Relaxed point defects in Ag2HgSnS4 (Pmn21)

Each is one defect in a periodic cell, named by the atoms that it adds and removes. Nearby atoms may have rearranged, and its site needn't be the most stable one. Unless it was free, the lattice is the bulk crystal's, which may come from another functional.

One Hg vacancy (Ag16Hg7S32Sn8), relaxed in r2SCAN+rVV10:
63
Lattice="8.0028 7.174 -6.7723 8.0028 -7.174 -6.7723 -8.0028 -7.174 -6.7723" pbc="T T T"
Ag 6.03 -8.39 -16.941
Sn 8.003 -4.767 -16.921
Hg 3.989 -4.698 -16.901
S 6.074 -5.985 -16.061
S 3.988 -9.473 -15.91
Sn 3.921 -9.519 -13.465
Ag 2.052 -6.08 -13.51
Ag 5.949 -5.92 -13.533
Hg 0 -2.494 -13.459
Sn 3.996 -2.364 -13.459
Sn 12.009 -2.364 -13.459
Hg 8.003 -2.53 -13.45
S 1.937 -8.447 -12.758
S 5.923 -8.346 -12.699
S 2.051 -1.111 -12.703
S 13.955 -1.111 -12.703
S 3.956 -4.637 -12.628
S 5.939 -1.181 -12.604
S 10.066 -1.181 -12.604
S 0 -11.626 -12.502
S 0 -4.858 -12.532
S 8.003 -4.871 -12.458
Ag -1.944 -8.453 -10.294
Ag 1.944 -8.453 -10.294
Ag 5.996 -8.406 -10.176
Ag 1.973 -1.216 -10.169
Sn 0 -4.815 -10.11
Ag 6.223 -1.352 -10.069
Ag 9.783 -1.352 -10.069
Sn 8.003 2.36 -10.076
Hg 4.014 2.476 -10.129
Hg -4.029 -4.689 -10.025
Hg 4.029 -4.689 -10.025
Sn 8.003 -4.741 -10.028
S -1.935 -6.041 -9.312
S 1.935 -6.041 -9.312
S 6.076 -6.026 -9.252
S 0 -2.541 -9.279
S 6.062 1.14 -9.299
S 9.944 1.14 -9.299
S 1.929 1.189 -9.288
S 0 -9.683 -9.208
S -3.963 -9.504 -9.114
S 3.963 -9.504 -9.114
S 4.015 -2.299 -9.137
S 8.003 -2.63 -8.932
Ag -2.019 -5.983 -6.784
Ag 2.019 -5.983 -6.784
Ag 2.054 1.254 -6.761
Ag -6.188 -5.822 -6.69
Ag 6.188 -5.822 -6.69
Hg 0 -2.473 -6.68
Sn 4.082 -2.345 -6.693
Ag 5.95 1.094 -6.738
S 6.066 -1.273 -5.985
S -4.011 -4.664 -5.929
S 4.011 -4.664 -5.929
S 2.08 -1.172 -5.927
S 4.047 2.537 -5.856
S 0 -4.851 -5.733
Ag 2.007 -1.232 -3.403
S 0 -2.533 -2.505
S 1.926 1.148 -2.48

Pd in place of one Ag atom (Ag11Hg6PdS24Sn6, charge +1), loosely relaxed in r2SCAN+rVV10:
48
Lattice="0 7.174 -6.7723 8.0028 0 -6.7723 -8.0028 -7.174 -6.7723" pbc="T T T"
Ag -1.97 -1.21 -16.903
S 0.052 -2.505 -16.109
S -1.909 1.198 -16.099
S 1.913 1.096 -16.034
Hg 0.022 -2.542 -13.542
Sn -4.001 -2.403 -13.461
Ag -2.269 1.231 -13.529
Ag 1.967 1.266 -13.519
Sn 4.017 4.823 -13.43
S -5.865 -1.003 -12.813
S 0.261 -4.978 -12.682
S -2.024 -1.2 -12.74
S 2.022 -1.148 -12.673
S 4.003 2.533 -12.667
S 5.969 6.015 -12.651
S -3.925 -4.647 -12.548
S -0.147 2.239 -12.498
Ag -5.962 -1.23 -10.334
Sn 0.063 -4.819 -10.176
Ag -1.962 -1.272 -10.235
Ag 1.949 -1.273 -10.176
Ag 1.926 5.874 -10.174
Sn -0.04 2.353 -10.067
Hg 3.925 2.519 -10.093
Hg -4.099 -4.728 -9.925
Hg -4.015 2.494 -9.718
S -0.012 -2.581 -9.297
S -1.939 1.092 -9.254
S 1.91 1.139 -9.299
S 6.013 1.194 -9.282
S -6.225 -6.105 -9.195
S -0.048 4.604 -9.236
S -4.008 -2.322 -9.107
S 4.017 -2.252 -9.081
S 4.004 4.861 -9.108
Pd -5.682 -5.546 -6.987
Ag 2.13 1.264 -6.807
Ag 6.02 1.258 -6.756
Hg 0.033 -2.581 -6.694
Sn -4.056 -2.364 -6.687
Ag -2.002 1.167 -6.726
Hg 0.094 4.712 -6.628
S -2.065 -1.241 -5.911
S 2.039 -1.158 -5.901
S -4.079 -4.618 -5.665
S 0.042 2.305 -5.746
Ag -1.942 -1.184 -3.406
Sn -0.077 2.401 -3.339

Pd in place of one Ag atom (Ag11Hg6PdS24Sn6, charge +3), loosely relaxed in r2SCAN+rVV10:
48
Lattice="0 7.174 -6.7723 8.0028 0 -6.7723 -8.0028 -7.174 -6.7723" pbc="T T T"
Ag -1.999 -1.184 -16.922
S 0.019 -2.49 -16.097
S 1.912 1.142 -16.027
S -1.929 1.184 -16.041
Sn -3.945 -2.402 -13.465
Hg 0.006 -2.449 -13.532
Ag -2.107 1.246 -13.506
Ag 2.001 1.272 -13.518
Sn 4.031 4.786 -13.469
S -2.034 -1.161 -12.651
S -5.862 -1.065 -12.731
S 2.04 -1.14 -12.683
S 4.045 2.504 -12.677
S 5.975 6.001 -12.657
S 0.072 -4.861 -12.588
S -0.072 2.315 -12.507
Ag -6.047 -1.183 -10.257
Ag 1.978 -1.213 -10.193
Ag 1.972 6.038 -10.165
Sn 0.006 -4.782 -10.101
Hg -3.973 -4.653 -10.083
Ag -1.972 -1.193 -10.141
Sn 0.006 2.386 -10.073
Hg 3.986 2.55 -10.111
Hg -4.053 2.483 -9.992
S 0.015 -2.516 -9.284
S -1.939 1.188 -9.261
S 1.964 1.165 -9.313
S 6.063 1.195 -9.297
S 0.032 4.676 -9.268
S -6.052 -6.006 -9.104
S -4.024 -2.299 -9.141
S 4.015 -2.302 -9.133
S 4.001 4.891 -9.112
Ag 2.081 1.224 -6.836
Ag 6.031 1.203 -6.799
Pd -6.013 -5.955 -6.746
Hg 0.043 -2.49 -6.701
Sn -4.072 -2.417 -6.716
Ag -1.966 1.126 -6.741
Hg 0.019 4.654 -6.702
S -4.185 -4.788 -5.914
S -2.101 -1.268 -5.884
S 2.085 -1.143 -5.883
S 4.067 2.493 -5.865
S 0.066 2.295 -5.726
Ag -1.964 -1.183 -3.381
Sn 0.017 2.391 -3.299

Pd in place of one Ag atom (Ag11Hg6PdS24Sn6, atomic moments summing to 0.8 μB), relaxed in r2SCAN+rVV10:
48
Lattice="0 7.174 -6.7723 8.0028 0 -6.7723 -8.0028 -7.174 -6.7723" pbc="T T T"
Ag -1.957 -1.212 -16.911
S 0.047 -2.512 -16.081
S -1.935 1.196 -16.09
S 1.9 1.11 -16.034
Ag -2.224 1.196 -13.56
Hg 0.014 -2.606 -13.499
Ag 1.971 1.254 -13.527
Sn -4.012 -2.409 -13.449
Sn 4.008 4.82 -13.439
S -5.87 -0.998 -12.803
S -2.028 -1.222 -12.723
S 2.024 -1.162 -12.685
S 3.992 2.54 -12.66
S 5.954 6.013 -12.658
S 0.245 -4.997 -12.61
S -3.94 -4.654 -12.571
S -0.114 2.248 -12.485
Ag -5.97 -1.235 -10.326
Sn 0.027 -4.815 -10.161
Ag -1.955 -1.271 -10.217
Ag 1.964 -1.256 -10.186
Ag 1.937 5.861 -10.181
Sn -0.04 2.366 -10.066
Hg 3.936 2.523 -10.08
Hg -4.107 -4.71 -9.94
Hg -4.041 2.504 -9.82
S 0.001 -2.569 -9.281
S -1.952 1.114 -9.273
S 1.908 1.151 -9.289
S 6.021 1.2 -9.288
S -6.193 -6.088 -9.247
S -0.041 4.61 -9.219
S -4.006 -2.307 -9.097
S 4.022 -2.254 -9.085
S 4.009 4.866 -9.099
Pd -5.688 -5.57 -6.998
Ag -2.033 1.183 -6.753
Ag 2.095 1.263 -6.786
Ag 6.045 1.258 -6.761
Hg 0.011 -2.58 -6.688
Sn -4.039 -2.385 -6.673
Hg 0.105 4.722 -6.598
S -2.063 -1.211 -5.913
S 2.036 -1.163 -5.909
S -4.023 -4.61 -5.698
S 0.005 2.314 -5.746
Ag -1.927 -1.185 -3.408
Sn -0.052 2.397 -3.333

Pd in place of one Ag atom (Ag11Hg6PdS24Sn6, charge +2, atomic moments summing to 0.8 μB), relaxed in r2SCAN+rVV10:
48
Lattice="0 7.174 -6.7723 8.0028 0 -6.7723 -8.0028 -7.174 -6.7723" pbc="T T T"
Ag -1.99 -1.184 -16.921
S 0.02 -2.492 -16.103
S -1.926 1.195 -16.052
S 1.913 1.152 -16.029
Sn -3.945 -2.403 -13.475
Hg 0.013 -2.439 -13.541
Ag -2.108 1.235 -13.511
Ag 2.007 1.265 -13.514
Sn 4.027 4.795 -13.474
S -2.034 -1.171 -12.657
S -5.875 -1.102 -12.739
S 2.051 -1.146 -12.679
S 4.041 2.518 -12.679
S 5.971 5.999 -12.664
S 0.074 -4.847 -12.587
S -0.071 2.303 -12.5
Ag -6.038 -1.182 -10.255
Ag 1.98 -1.219 -10.183
Ag 1.976 6.038 -10.16
Sn 0.015 -4.779 -10.105
Hg -3.988 -4.658 -10.074
Ag -1.971 -1.195 -10.14
Sn 0 2.386 -10.075
Hg 3.978 2.547 -10.115
Hg -4.039 2.487 -9.997
S 0.009 -2.519 -9.282
S -1.941 1.186 -9.259
S 1.951 1.171 -9.314
S 6.05 1.201 -9.3
S 0.027 4.669 -9.273
S -6.077 -5.991 -9.105
S -4.024 -2.302 -9.137
S 4.019 -2.299 -9.13
S 4.006 4.89 -9.117
Ag 2.086 1.221 -6.83
Ag 6.03 1.207 -6.794
Pd -6.011 -5.961 -6.71
Hg 0.047 -2.51 -6.7
Sn -4.058 -2.404 -6.72
Ag -1.97 1.128 -6.73
Hg 0.014 4.644 -6.706
S -4.169 -4.749 -5.909
S -2.086 -1.268 -5.891
S 2.082 -1.15 -5.886
S 4.061 2.502 -5.864
S 0.061 2.289 -5.722
Ag -1.957 -1.181 -3.382
Sn 0.002 2.392 -3.302

One interstitial H atom (Ag12HHg6S24Sn6, charge +1), loosely relaxed in r2SCAN+rVV10:
49
Lattice="0 7.174 -6.7723 8.0028 0 -6.7723 -8.0028 -7.174 -6.7723" pbc="T T T"
Ag -1.935 -1.267 -17.023
S -1.984 1.135 -16.124
S 1.955 1.093 -16.083
S -0.017 -2.555 -16.031
Ag -2.023 1.202 -13.639
Ag 2.014 1.192 -13.581
Hg -0.154 -2.61 -13.46
Sn -4.033 -2.371 -13.477
Sn 3.95 4.78 -13.489
S 2.003 -1.245 -12.795
S -5.99 -1.2 -12.685
S -2.09 -1.156 -12.688
S 5.907 5.969 -12.742
S 3.929 2.542 -12.628
S 0.027 -4.958 -12.547
S -0.02 2.264 -12.493
Ag 2.537 -0.63 -10.503
Sn 0.001 -4.976 -10.152
Ag -6.008 -1.331 -10.187
Ag -1.889 -1.141 -10.198
Hg -4.006 2.452 -10.168
Ag 1.876 5.9 -10.163
Hg -4.076 -4.655 -10.118
Sn -0.039 2.407 -10.075
Hg 4.04 2.648 -10.053
S -6.092 -6.021 -9.352
H 1.176 -2.38 -9.428
S 6.01 1.146 -9.357
S -1.961 1.193 -9.264
S -0.146 4.684 -9.302
S -0.133 -2.681 -9.168
S -3.911 -2.306 -9.162
S 1.93 1.33 -9.182
S 3.739 -2.378 -9.136
S 3.983 4.983 -9.114
Ag -5.949 -6.022 -6.868
Ag 5.99 1.158 -6.87
Sn -4.023 -2.433 -6.759
Ag -2.136 1.214 -6.767
Ag 2.05 1.328 -6.668
Hg -0.016 4.604 -6.724
Hg 0.007 -2.469 -6.305
S -3.995 -4.688 -5.94
S -2.138 -1.173 -5.906
S 2.061 -1.099 -5.915
S 4.098 2.544 -5.904
S -0.077 2.275 -5.739
Ag -2.232 -1.294 -3.388
Sn -0.042 2.366 -3.329

One interstitial H atom (Ag12HHg6S24Sn6, charge -1), loosely relaxed in r2SCAN+rVV10:
49
Lattice="0 7.174 -6.7723 8.0028 0 -6.7723 -8.0028 -7.174 -6.7723" pbc="T T T"
Ag -1.95 -1.263 -16.819
S 1.958 1.175 -16.05
S 0.022 -2.56 -15.989
S -1.928 1.166 -16.031
Sn 3.931 4.693 -13.701
Ag -2.056 1.131 -13.525
Ag 2.086 1.329 -13.54
Hg -0.041 -2.565 -13.4
Sn -4.073 -2.411 -13.383
S 2.018 -1.152 -12.867
S -6.025 -1.181 -12.669
S -2.104 -1.224 -12.612
S -0.08 -4.913 -12.469
S 5.778 5.991 -12.514
S -0.051 2.243 -12.446
S 3.972 2.514 -12.442
Ag 1.834 -1.184 -10.304
Ag -6.05 -1.223 -10.174
Hg -4.064 2.491 -10.198
Sn 0 -4.806 -10.062
Hg -4.029 -4.728 -10.052
Ag -1.844 -1.223 -10.097
Sn -0.051 2.342 -10.03
Hg 3.926 2.49 -9.96
Ag 1.864 5.809 -10.027
S 4.139 -2.183 -9.935
S -6.089 -6.052 -9.304
S -2.03 1.172 -9.289
S 0.056 -2.576 -9.2
S -3.983 -2.315 -9.234
S 1.858 1.102 -9.21
S 6.077 1.159 -9.219
S -0.097 4.554 -9.109
S 3.987 4.866 -9.009
Ag -6.095 -5.992 -6.807
Sn -4.023 -2.4 -6.833
Ag -2.164 1.317 -6.775
Ag 1.967 1.074 -6.71
Ag 5.879 1.103 -6.719
Hg 0.143 -2.538 -6.56
Hg -0.238 4.703 -6.457
S -2.026 -1.169 -6.169
S -4.061 -4.675 -6.06
S 3.934 2.488 -5.856
S 2.078 -1.222 -5.717
S -0.032 2.282 -5.694
H -3.661 -2.035 -4.479
Ag -1.484 -1.006 -3.643
Sn -0.02 2.367 -3.286

One interstitial H atom (Ag12HHg6S24Sn6, atomic moments summing to 0.7 μB), loosely relaxed in r2SCAN+rVV10:
49
Lattice="0 7.174 -6.7723 8.0028 0 -6.7723 -8.0028 -7.174 -6.7723" pbc="T T T"
Ag -1.953 -1.25 -16.865
S -1.976 1.163 -16.097
S 1.911 1.165 -16.064
S 0.036 -2.526 -16.048
Ag -2.063 1.128 -13.603
Ag 2.052 1.28 -13.569
Hg -0.057 -2.592 -13.474
Sn -4.06 -2.415 -13.461
Sn 3.968 4.696 -13.495
S 1.991 -1.169 -12.823
S -5.989 -1.165 -12.711
S -2.104 -1.232 -12.678
S 5.869 5.975 -12.594
S -0.042 -4.92 -12.495
S -0.058 2.222 -12.486
S 3.989 2.446 -12.507
Ag 1.779 -1.231 -10.326
Ag -6 -1.219 -10.219
Ag -1.911 -1.203 -10.181
Hg -4.092 2.471 -10.184
Sn -0.033 -4.802 -10.086
Hg -4.04 -4.645 -10.083
Sn -0.072 2.327 -10.077
Ag 1.919 5.896 -10.124
Hg 3.859 2.471 -9.986
S 3.996 -2.226 -9.586
S -6.093 -6.027 -9.341
S 1.835 1.086 -9.255
S -2.039 1.169 -9.294
S -0.031 -2.567 -9.215
S -3.981 -2.288 -9.153
S 6.042 1.239 -9.207
S -0.007 4.546 -9.165
S 3.982 4.853 -9.094
Ag -6.033 -5.96 -6.855
Ag 1.94 1.126 -6.752
Ag -2.133 1.172 -6.794
Sn -4.056 -2.413 -6.747
Ag 5.887 1.149 -6.691
Hg 0.027 -2.576 -6.614
Hg -0.095 4.651 -6.536
S -4.027 -4.693 -5.992
S -2.091 -1.227 -5.944
S 3.911 2.499 -5.884
S 2.024 -1.215 -5.836
S -0.077 2.256 -5.717
H -3.304 -1.919 -3.969
Ag -1.415 -0.928 -3.446
Sn -0.027 2.392 -3.311

One interstitial B atom (Ag12BHg6S24Sn6, charge +3), loosely relaxed in r2SCAN+rVV10:
49
Lattice="0 7.174 -6.7723 8.0028 0 -6.7723 -8.0028 -7.174 -6.7723" pbc="T T T"
Ag -1.731 -1.297 -17.014
S 0.305 -2.614 -16.182
S -1.935 1.151 -16.243
S 1.944 1.087 -15.816
Hg -0.834 -2.237 -14.117
Ag -1.86 0.937 -13.805
Sn 4.006 4.859 -13.491
Sn -4.199 -2.409 -13.429
Ag 1.722 1.786 -13.387
S 1.956 -1.76 -12.76
S 3.986 2.586 -12.671
S 5.987 6.018 -12.718
S -6.152 -1.345 -12.551
S -3.844 -4.615 -12.541
B 1.913 -3.57 -12.48
S -2.267 -1.148 -12.526
S -0.441 2.492 -12.466
S 0.305 -4.465 -12.356
Ag 2.016 -1.186 -10.281
Ag 2.106 5.791 -10.234
Ag -1.629 -1.289 -10.114
Ag -5.647 -1.124 -10.147
Sn -0.048 2.401 -10.072
Hg 3.956 2.685 -10.098
Hg -4.183 -4.703 -9.953
Sn 0.074 -4.79 -9.869
Hg -3.968 2.446 -9.594
S 1.963 1.172 -9.482
S 6.017 1.235 -9.371
S -6.102 -6.15 -9.296
S -1.906 1.079 -9.278
S 0.102 4.633 -9.221
S 0.211 -2.542 -9.099
S -3.739 -2.347 -9.125
S 4.035 -2.281 -9.148
S 4.159 4.97 -9.046
Ag 2.328 1.365 -7.023
Ag -6.565 -6.382 -6.895
Ag 5.815 1.153 -6.925
Ag -2.031 1.301 -6.777
Sn -3.725 -2.332 -6.737
Hg -0.223 4.386 -6.689
Hg 0.171 -2.337 -6.502
S 2.167 -0.983 -5.911
S -4.498 -4.495 -5.769
S -2.005 -1.049 -5.772
S 0.163 2.094 -5.797
Sn 0.018 2.261 -3.398
Ag -1.848 -1.216 -3.252

One interstitial B atom (Ag12BHg6S24Sn6, charge +1), loosely relaxed in r2SCAN+rVV10:
49
Lattice="0 7.174 -6.7723 8.0028 0 -6.7723 -8.0028 -7.174 -6.7723" pbc="T T T"
Ag -2.035 -1.103 -16.815
S 1.792 1.134 -16.194
S -0.104 -2.503 -15.989
S -2.05 1.29 -16.042
Ag 2.034 1.316 -13.737
Sn -3.997 -2.995 -13.567
Ag -1.928 1.738 -13.624
Hg 0.595 -2.503 -13.503
Sn 3.905 4.844 -13.489
S 4.092 2.532 -12.85
S -5.609 -1.309 -12.717
S 2.249 -0.949 -12.706
S -2.45 -1.302 -12.635
S 5.862 5.999 -12.573
S -0.353 -4.594 -12.496
B -4.035 -0.388 -12.465
S 0.128 2.499 -12.535
S -4.061 1.389 -12.339
Ag 1.99 -1.285 -10.281
Hg 3.983 2.422 -10.344
Ag -6.15 -1.29 -10.219
Sn -0.101 -4.69 -10.067
Ag -1.869 -1.161 -10.11
Sn 0.026 2.457 -10.129
Ag 2.111 6.05 -10.057
Hg -4.088 -4.339 -9.909
Hg -4.066 2.484 -9.846
S 6.049 1.142 -9.42
S 1.947 1.161 -9.431
S -1.863 1.23 -9.292
S 0.058 -2.463 -9.212
S 0.069 4.709 -9.224
S -6.052 -5.916 -9.142
S 4.055 -2.272 -9.147
S -4.013 -2.043 -9.084
S 4.027 4.671 -9.135
Ag 2.095 1.073 -7.016
Ag 5.974 1.058 -6.978
Ag -1.682 1.49 -6.798
Hg -0.547 4.395 -6.818
Ag -6.288 -5.491 -6.705
Sn -3.863 -2.575 -6.574
Hg -0.18 -2.28 -6.589
S -2.102 -0.867 -5.989
S 2.037 -1.151 -5.791
S 4.014 2.105 -5.695
S 0.371 2.417 -5.65
Ag -1.87 -1.286 -3.56
Sn 0.005 2.399 -3.251

One interstitial B atom (Ag12BHg6S24Sn6, charge +2, atomic moments summing to 0.7 μB), loosely relaxed in r2SCAN+rVV10:
49
Lattice="0 7.174 -6.7723 8.0028 0 -6.7723 -8.0028 -7.174 -6.7723" pbc="T T T"
Ag -1.708 -1.236 -16.999
S 0.302 -2.586 -16.207
S -2.033 1.195 -16.211
S 1.848 1.082 -15.758
Hg -0.691 -2.12 -14.074
Ag -1.932 1.106 -13.765
Sn 4.006 4.822 -13.528
Sn -4.132 -2.393 -13.433
Ag 1.725 1.855 -13.368
S 2.151 -2.032 -12.796
S 3.993 2.572 -12.654
S 5.998 5.963 -12.725
S -6.147 -1.407 -12.606
S -3.836 -4.603 -12.544
S -2.217 -1.074 -12.546
S -0.404 2.627 -12.486
B 1.912 -3.801 -12.439
S 0.175 -4.484 -12.317
Ag 2.034 -1.229 -10.4
Ag -5.671 -1.015 -10.222
Ag 2.11 5.809 -10.231
Ag -1.591 -1.3 -10.109
Sn -0.058 2.423 -10.107
Hg 3.945 2.669 -10.064
Hg -4.286 -4.507 -9.905
Sn -0.004 -4.776 -9.828
Hg -4.059 2.389 -9.712
S 1.934 1.135 -9.524
S -6.103 -6.113 -9.294
S -1.913 1.117 -9.298
S 6.011 1.229 -9.301
S 4.052 -2.323 -9.171
S -3.774 -2.209 -9.182
S 0.097 4.645 -9.219
S 0.249 -2.529 -9.072
S 4.174 4.971 -9.062
Ag 2.396 1.367 -7.083
Ag -6.616 -6.405 -6.895
Sn -3.459 -2.741 -6.757
Ag 5.948 1.169 -6.821
Ag -1.99 1.403 -6.824
Hg -0.235 4.308 -6.693
Hg 0.049 -2.038 -6.468
S 2.23 -0.964 -5.911
S -2.107 -0.921 -5.795
S 0.212 2.051 -5.759
S -4.663 -4.94 -5.584
Sn -0.015 2.272 -3.367
Ag -1.863 -1.212 -3.311

One interstitial Al atom (Ag12AlHg6S24Sn6, charge +3), relaxed in r2SCAN+rVV10:
49
Lattice="0 7.174 -6.7723 8.0028 0 -6.7723 -8.0028 -7.174 -6.7723" pbc="T T T"
Ag -2.315 -1.122 -17.017
S 2.072 1.303 -16.321
S -0.319 -2.498 -16.228
S -1.956 1.186 -15.995
Hg -0.012 -2.511 -13.753
Ag -1.956 1.171 -13.489
Sn -3.922 -2.206 -13.421
Sn 3.857 4.981 -13.39
Ag 2.357 1.237 -13.28
S 1.996 -1.197 -12.825
S -3.864 -4.52 -12.673
S 5.897 6.174 -12.732
S -1.907 -1.199 -12.612
S 4.234 2.72 -12.64
S -5.843 -0.927 -12.463
S 0.131 2.276 -12.539
S 0.291 -4.887 -12.392
Al -5.697 1.291 -11.868
Ag 1.766 -1.168 -10.382
Hg -3.97 -4.657 -10.14
Ag -2.024 -1.371 -10.131
Sn 0.151 2.388 -10.117
Ag 1.749 6.184 -10.083
Hg 4.11 2.687 -10.018
Sn -0.061 -4.714 -9.936
Ag -6.233 -1.26 -9.782
Hg -3.343 2.894 -9.48
S 2.088 1.177 -9.4
S -1.778 1.083 -9.326
S 6.088 1.18 -9.334
S -0.002 -2.467 -9.159
S -0.14 4.619 -9.196
S -4.082 -2.324 -9.106
S 3.763 -2.106 -9.053
S -6.102 -5.775 -9.049
S 3.766 5.005 -9.04
Ag 0.51 6.968 -7.557
Ag 2.311 1.28 -6.938
Ag 6.189 1.442 -6.859
Ag -1.956 1.086 -6.784
Sn -4.07 -2.476 -6.703
Hg -0.624 4.275 -6.619
Hg -0.017 -2.505 -6.547
S -2.157 -1.256 -5.875
S 1.949 -0.997 -5.802
S 0.184 2.153 -5.778
S -3.861 -4.694 -5.654
Ag -2.098 -1.225 -3.386
Sn 0.019 2.39 -3.372

One interstitial Al atom (Ag12AlHg6S24Sn6, charge +1), loosely relaxed in r2SCAN+rVV10:
49
Lattice="0 7.174 -6.7723 8.0028 0 -6.7723 -8.0028 -7.174 -6.7723" pbc="T T T"
Ag -2.124 -0.847 -16.891
S 1.568 0.836 -16.137
S -0.492 -2.734 -16.043
Ag 2.142 1.126 -13.675
Sn -3.89 -2.323 -13.551
Hg 0.191 -2.528 -13.452
Ag -1.997 1.42 -13.509
Sn 3.951 4.844 -13.381
S -1.908 -1.111 -12.935
S 2.239 -1.263 -12.836
S -5.89 -1.184 -12.662
S 4.012 2.546 -12.698
S -0.106 -4.897 -12.561
S 5.942 6.021 -12.625
S 0.147 2.345 -12.52
S -4.044 1.808 -12.037
Al -4.979 0.073 -10.958
Ag -1.474 -1.062 -10.486
Ag 1.858 -1.22 -10.405
Sn -0.111 -4.759 -10.158
Hg -4.128 -4.234 -10.165
Sn 0.232 2.419 -10.106
Hg 4.125 2.527 -10.106
Ag 1.981 6.079 -10.12
Hg -3.365 2.888 -9.835
Ag -6.251 -2.116 -9.612
S -3.922 -1.502 -9.618
S 6.027 0.947 -9.381
S 2.11 1.121 -9.358
S -5.987 -5.858 -9.294
S -2.152 -5.682 -9.241
S 0.064 -2.558 -9.236
S -1.63 1.172 -9.192
S 0.06 4.667 -9.204
S 3.988 4.887 -9.183
S 3.861 -2.145 -9.029
Sn -3.963 -2.758 -7.06
Ag 2.179 1.24 -6.883
Ag 5.886 1.169 -6.91
Ag -6.059 -5.864 -6.844
Ag -2.074 1.096 -6.676
Hg -0.337 4.393 -6.69
Hg -0.061 -2.415 -6.59
S -2.206 -1.297 -5.976
S 2.038 -1.088 -5.856
S 4.057 2.619 -5.917
S 0.08 2.14 -5.746
Ag -1.978 -1.463 -3.516
Sn -0.081 2.227 -3.333

One interstitial C atom (Ag12CHg6S24Sn6, charge +2), loosely relaxed in r2SCAN+rVV10:
49
Lattice="0 7.174 -6.7723 8.0028 0 -6.7723 -8.0028 -7.174 -6.7723" pbc="T T T"
Ag -1.691 -0.956 -16.902
S 0.203 -2.518 -16.291
S 2.05 1.152 -15.685
Ag -1.561 0.717 -14.183
Hg -0.674 -2.638 -13.978
Sn -4.143 -2.334 -13.534
Sn 3.942 4.838 -13.462
Ag 1.589 1.785 -13.278
S 0.251 -4.758 -12.83
S -3.895 -4.547 -12.652
S -6.1 -1.246 -12.67
S -2.184 -1.123 -12.675
S 5.884 6.039 -12.652
S 3.905 2.56 -12.646
S -0.594 2.392 -12.379
S 1.743 -2.113 -12.308
C 1.648 -3.898 -11.933
Ag -1.884 -1.353 -10.245
Ag -5.812 -0.981 -10.232
Ag 2.062 5.746 -10.241
Hg 4.221 2.739 -10.106
Hg -3.856 -4.523 -10.014
Sn 0.566 -4.447 -10.027
Ag 2.079 -0.992 -10.008
Sn 0.033 2.411 -10.017
S -1.569 -5.673 -9.687
Hg -3.746 2.355 -9.564
S 6.2 1.251 -9.356
S 2.122 1.361 -9.392
S -1.733 0.993 -9.157
S 0.057 4.674 -9.213
S 0.087 -2.301 -9.069
S 4.043 -2.35 -9.102
S 4.207 5.076 -9.143
S -3.962 -2.218 -9.008
Ag -6.323 -6.44 -7.328
Ag 5.761 1.136 -6.925
Ag 2.174 1.341 -6.865
Ag -2.21 1.084 -6.655
Sn -4.036 -2.532 -6.615
Hg -0.221 4.529 -6.65
Hg 0.005 -2.484 -6.517
S 2.022 -1.072 -5.945
S -0.033 2.154 -5.876
S -2.235 -1.251 -5.736
S -4.741 -4.676 -5.495
Sn 0.149 2.358 -3.482
Ag -1.894 -1.171 -3.255
S 2.144 1.124 -2.898

One interstitial C atom (Ag12CHg6S24Sn6, charge +4), loosely relaxed in r2SCAN+rVV10:
49
Lattice="0 7.174 -6.7723 8.0028 0 -6.7723 -8.0028 -7.174 -6.7723" pbc="T T T"
Ag -1.705 -1.357 -16.998
S -1.901 1.138 -16.317
S 0.33 -2.618 -16.088
S 1.995 1.121 -15.772
Hg -0.89 -2.196 -14.084
Ag -1.82 0.964 -13.878
Sn 4.005 4.847 -13.462
Sn -4.237 -2.397 -13.421
Ag 1.661 1.827 -13.353
S 3.962 2.566 -12.666
S 6.008 5.963 -12.698
S 1.976 -1.888 -12.596
S -3.758 -4.587 -12.523
C 1.947 -3.597 -12.462
S -6.224 -1.458 -12.485
S -2.335 -1.064 -12.539
S -0.512 2.547 -12.46
S 0.431 -4.427 -12.365
Ag -1.737 -1.348 -10.159
Ag 2.074 5.843 -10.216
Ag 1.964 -1.157 -10.129
Ag -5.68 -1.077 -10.122
Sn -0.043 2.398 -10.072
Hg 4.008 2.735 -10.103
Hg -4.187 -4.731 -9.977
Sn 0.112 -4.781 -9.802
S 1.995 1.211 -9.487
Hg -3.858 2.455 -9.524
S -1.863 1.031 -9.252
S 6.016 1.245 -9.345
S -6.093 -6.134 -9.204
S 0.1 4.626 -9.203
S 0.126 -2.524 -9.077
S -3.809 -2.355 -9.082
S 4.023 -2.285 -9.128
S 4.14 5.007 -9.035
Ag 2.411 1.41 -7.021
Ag -6.673 -6.545 -6.852
Ag 5.791 1.075 -6.91
Sn -3.643 -2.319 -6.714
Ag -1.996 1.357 -6.749
Hg -0.291 4.259 -6.707
Hg 0.221 -2.299 -6.439
S 2.195 -0.941 -5.896
S -4.586 -4.497 -5.78
S -1.987 -1.003 -5.72
S 0.228 2.029 -5.739
Sn 0.032 2.265 -3.342
Ag -1.849 -1.205 -3.201
